Relaxed point defects in LuScO3 (P63cm)

Each is one defect in a periodic cell, named by the atoms that it adds and removes. Nearby atoms may have rearranged, and its site needn't be the most stable one. Unless it was free, the lattice is the bulk crystal's, which may come from another functional.

Sc in place of one O atom (Lu18O53Sc19, charge +4, atomic moments summing to 0.5 μB), loosely relaxed in r2SCAN:
90
Lattice="9.1236 5.2675 0 0 10.535 0 0 0 12.0857" pbc="T T T"
Lu 3.053 5.268 0.049
Lu 3.062 1.781 0.209
Lu 3.062 8.754 0.209
Lu 0.019 3.507 0.513
Lu 6.119 3.535 0.461
Lu 0.019 7.028 0.513
Lu 6.119 7 0.462
O 1.926 10.535 1.038
O 4.924 5.266 1.248
O 5.083 8.931 1.195
O 5.083 12.139 1.193
O 2.194 3.533 1.298
O 8.247 6.845 1.275
O 2.194 7.003 1.298
O 7.9 10.534 1.288
O 8.248 14.225 1.276
Sc 1.819 10.534 2.932
O 0.031 3.522 3.038
O 0.031 7.009 3.038
O 6.094 7.014 2.996
O 6.095 14.052 2.996
Sc 5.114 8.729 3.141
Sc 5.113 12.339 3.14
Sc 2.049 3.455 3.329
Sc 5.05 5.267 3.272
Sc 8.109 7.039 3.315
Sc 2.05 7.082 3.328
O 3.053 9.008 3.339
Sc 8.12 10.535 3.29
O 3.053 12.059 3.339
Sc 8.109 14.031 3.315
O 3.003 5.267 3.628
O 9.102 5.267 3.724
O 5.988 10.534 3.669
Sc 3.865 10.535 4.928
O 5.241 5.267 5.292
O 7.989 7.199 5.337
O 4.851 8.759 5.323
O 8.305 10.534 5.343
O 4.852 12.309 5.322
O 7.99 13.87 5.338
O 1.94 3.379 5.371
O 1.94 7.156 5.37
Lu 3.024 5.268 6.003
Lu 9.016 5.268 6.065
Lu 6.332 10.536 6.14
Lu 6.074 3.529 6.497
Lu 6.076 7.007 6.498
Lu 0.006 3.507 6.554
Lu 0.007 7.028 6.553
Lu 2.977 2.021 6.741
Lu 2.976 8.511 6.741
O 3.885 10.534 7.018
O 0.923 1.572 7.264
O 4.007 3.754 7.32
O 1.197 5.268 7.318
O 7.227 5.267 7.26
O 4.007 6.78 7.323
O 6.994 8.903 7.298
O 0.923 8.964 7.263
O 6.994 12.168 7.299
O 3.063 1.806 9.048
O 0.001 3.509 9.026
O 0 7.029 9.026
O 3.065 8.731 9.047
O 6.109 7.02 9.054
O 6.109 14.053 9.057
Sc 4.061 10.535 9.239
Sc 0.989 1.76 9.331
Sc 7.096 5.268 9.332
Sc 0.99 8.775 9.329
Sc 4.098 3.569 9.37
Sc 1.013 5.268 9.373
Sc 4.098 6.965 9.372
Sc 7.111 8.759 9.368
Sc 7.11 12.311 9.369
O 6.074 10.536 9.576
O 3.03 5.268 9.726
O 9.118 5.269 9.659
O 3.912 10.535 11.203
O 1.069 1.946 11.319
O 1.069 8.59 11.318
O 4.193 3.411 11.357
O 0.862 5.267 11.438
O 6.928 5.268 11.354
O 4.194 7.125 11.358
O 7.199 8.646 11.384
O 7.199 12.424 11.386
Lu 9.091 5.267 12.014
Lu 6.105 10.534 12.044

One O vacancy (Lu42O125Sc42, charge +2), relaxed in r2SCAN:
209
Lattice="-6.0824 0 12.0857 -9.1236 -5.2675 -12.0857 -3.0412 -15.8026 0" pbc="T T T"
O -10.05 -14.2 -10.862
O -10.318 -10.516 -10.855
O -10.017 -6.843 -10.828
O -12.156 -17.566 -9.068
O -12.173 -14.039 -9.108
O -9.13 -12.284 -9.103
O -9.115 -8.769 -9.069
Sc -7.153 -5.267 -9.093
Sc -13.168 -19.313 -8.791
Sc -10.133 -17.567 -8.788
Sc -10.144 -14.039 -8.82
Sc -10.142 -10.534 -8.812
Sc -10.129 -7.025 -8.792
O -9.132 -15.799 -8.469
O -9.015 -5.269 -8.321
O -13.297 -19.164 -6.769
O -10.203 -17.679 -6.753
O -12.992 -15.811 -6.785
O -10.231 -13.874 -6.792
O -7.19 -12.447 -6.792
O -9.955 -10.515 -6.784
O -7.165 -8.654 -6.753
O -10.262 -7.172 -6.77
Lu -9.123 -15.74 -6.077
Lu -12.179 -10.544 -6.078
Lu -9.308 -5.267 -5.982
Lu -12.162 -17.547 -5.605
Lu -12.172 -14.04 -5.587
Lu -9.13 -12.276 -5.586
Lu -9.128 -8.784 -5.602
Lu -12.227 -7.051 -5.616
Lu -5.997 -7.219 -5.499
Lu -5.998 -3.318 -5.5
O -8.114 -6.797 -4.919
O -5.071 -5.269 -4.944
O -8.114 -3.737 -4.921
O -14.284 -17.411 -4.836
O -8.169 -17.331 -4.781
O -10.978 -15.795 -4.819
O -14.285 -14.196 -4.815
O -8.2 -14.171 -4.809
O -11.244 -12.135 -4.817
O -7.932 -10.53 -4.815
O -5.121 -9.006 -4.778
O -11.254 -8.924 -4.838
O -11.057 -5.27 -4.828
O -12.143 -17.599 -3.13
O -9.111 -8.735 -3.129
O -6.053 -7.068 -3.087
O -6.053 -3.471 -3.089
O -15.213 -19.304 -3.039
O -12.165 -14.054 -3.048
O -6.091 -14.046 -3.043
O -9.128 -12.267 -3.041
O -12.182 -7.033 -3.038
O -3.03 -1.748 -3.038
Sc -14.181 -17.55 -2.811
Sc -11.15 -15.809 -2.777
Sc -5.078 -15.792 -2.777
Sc -14.193 -14.042 -2.768
Sc -8.116 -14.025 -2.76
Sc -11.156 -12.292 -2.77
Sc -5.069 -12.301 -2.759
Sc -14.198 -10.532 -2.77
Sc -8.109 -10.518 -2.772
Sc -11.151 -8.789 -2.813
Sc -8.096 -7.011 -2.803
Sc -11.17 -5.269 -2.792
Sc -5.083 -5.269 -2.805
Sc -8.095 -3.524 -2.804
Sc -8.085 -17.524 -2.72
Sc -5.037 -8.814 -2.719
O -9.133 -5.268 -2.503
O -3.077 -5.265 -2.453
O -15.195 -15.805 -2.423
O -9.127 -15.786 -2.405
O -12.169 -10.533 -2.43
O -6.082 -10.55 -2.398
O -17.168 -19.155 -0.771
O -14.074 -17.702 -0.784
O -11.348 -15.82 -0.752
O -11.036 -8.637 -0.786
O -14.134 -7.186 -0.774
O -8.042 -7.159 -0.778
O -11.303 -5.268 -0.793
O -5.289 -5.267 -0.795
O -8.042 -3.377 -0.78
O -5.247 -15.806 -0.739
O -14.113 -13.89 -0.738
O -8.01 -13.884 -0.734
O -4.96 -12.467 -0.727
O -11.07 -12.437 -0.742
O -14.364 -10.51 -0.731
O -8.3 -10.511 -0.748
O -4.981 -8.627 -0.722
O -1.948 -7.162 -0.737
O -1.935 -3.352 -0.734
O -4.977 -1.912 -0.724
Lu -15.199 -15.795 -0.024
Lu -9.134 -15.793 -0.021
Lu -12.163 -10.541 -0.027
Lu -6.085 -10.543 -0.017
Lu -9.13 -5.267 -0.03
Lu -3.052 -5.266 -0.03
Lu -15.186 -19.278 0.278
Lu -12.149 -7.061 0.274
Lu -12.17 -14.045 0.448
Lu -9.128 -12.286 0.446
Lu -6.099 -3.516 0.45
Lu -12.17 -17.559 0.457
Lu -6.08 -14.048 0.463
Lu -15.211 -12.281 0.453
Lu -3.034 -12.299 0.464
Lu -15.204 -8.774 0.462
Lu -9.128 -8.776 0.46
Lu -3.039 -8.78 0.464
Lu -6.094 -7.021 0.451
Lu -3.039 -1.758 0.47
O -13.309 -5.27 1.1
O -16.088 -17.481 1.247
O -10.065 -17.42 1.215
O -13.352 -15.812 1.222
O -7.271 -15.805 1.227
O -10.058 -14.194 1.217
O -13.097 -12.13 1.222
O -7.01 -12.14 1.223
O -10.312 -10.521 1.222
O -4.222 -10.549 1.231
O -13.052 -8.856 1.245
O -7.02 -8.919 1.22
O -10.128 -6.872 1.235
O -3.988 -6.861 1.217
O -7.3 -5.268 1.226
O -10.124 -3.664 1.235
O -3.989 -3.668 1.217
O -3.928 -14.234 1.261
O -12.18 -17.572 2.989
O -12.173 -14.045 2.976
O -6.067 -14.046 2.993
O -9.126 -12.286 2.977
O -9.134 -8.762 2.99
O -6.097 -7.015 2.989
O -6.096 -3.519 2.986
O -3.029 -1.763 2.988
O -15.26 -19.398 3.24
O -12.219 -6.937 3.247
Sc -10.149 -17.563 3.264
Sc -13.182 -15.801 3.268
Sc -7.101 -15.803 3.263
Sc -10.145 -14.04 3.262
Sc -13.184 -12.291 3.262
Sc -7.099 -12.287 3.263
Sc -10.137 -10.531 3.266
Sc -4.056 -10.529 3.273
Sc -13.175 -8.766 3.296
Sc -7.105 -8.772 3.269
Sc -10.163 -7.019 3.289
Sc -4.068 -7.019 3.268
Sc -7.112 -5.267 3.279
Sc -10.162 -3.517 3.289
Sc -4.066 -3.517 3.263
O -9.133 -15.804 3.608
O -12.169 -10.53 3.615
O -6.083 -10.529 3.616
O -9.154 -5.268 3.64
O -3.045 -5.266 3.621
O -13 -15.79 5.294
O -6.929 -15.801 5.286
O -10.236 -13.886 5.288
O -7.198 -12.441 5.289
O -9.956 -10.542 5.294
O -7.189 -8.624 5.301
O -10.227 -7.213 5.326
O -4.16 -7.18 5.295
O -6.951 -5.271 5.306
O -4.174 -3.362 5.289
O -10.231 -3.328 5.325
O -7.196 -1.911 5.293
Lu -9.137 -15.795 5.993
Lu -12.164 -10.585 6.004
Lu -6.08 -10.529 6.006
Lu -9.145 -5.273 6.022
Lu -12.133 -17.529 6.489
Lu -12.168 -14.042 6.496
Lu -6.135 -14.017 6.471
Lu -9.137 -12.288 6.49
Lu -9.085 -8.811 6.496
Lu -6.089 -7.02 6.5
Lu -6.109 -3.526 6.493
O -10.973 -15.79 7.268
O -8.209 -14.197 7.255
O -11.241 -12.151 7.277
O -7.924 -10.549 7.275
O -8.224 -6.875 7.279
O -4.905 -5.265 7.268
O -8.234 -3.664 7.275
O -5.179 -1.607 7.253
O -9.129 -12.289 9.026
O -6.089 -7.018 9.04
O -6.1 -3.518 9.015
O -9.103 -8.794 9.061
Sc -8.126 -14.041 9.288
Sc -8.097 -10.549 9.325
Sc -8.111 -7.027 9.323
Sc -8.118 -3.508 9.321
Sc -5.095 -1.763 9.284
O -9.133 -15.8 9.647
O -8.274 -10.556 11.361
Lu -9.163 -15.803 11.999
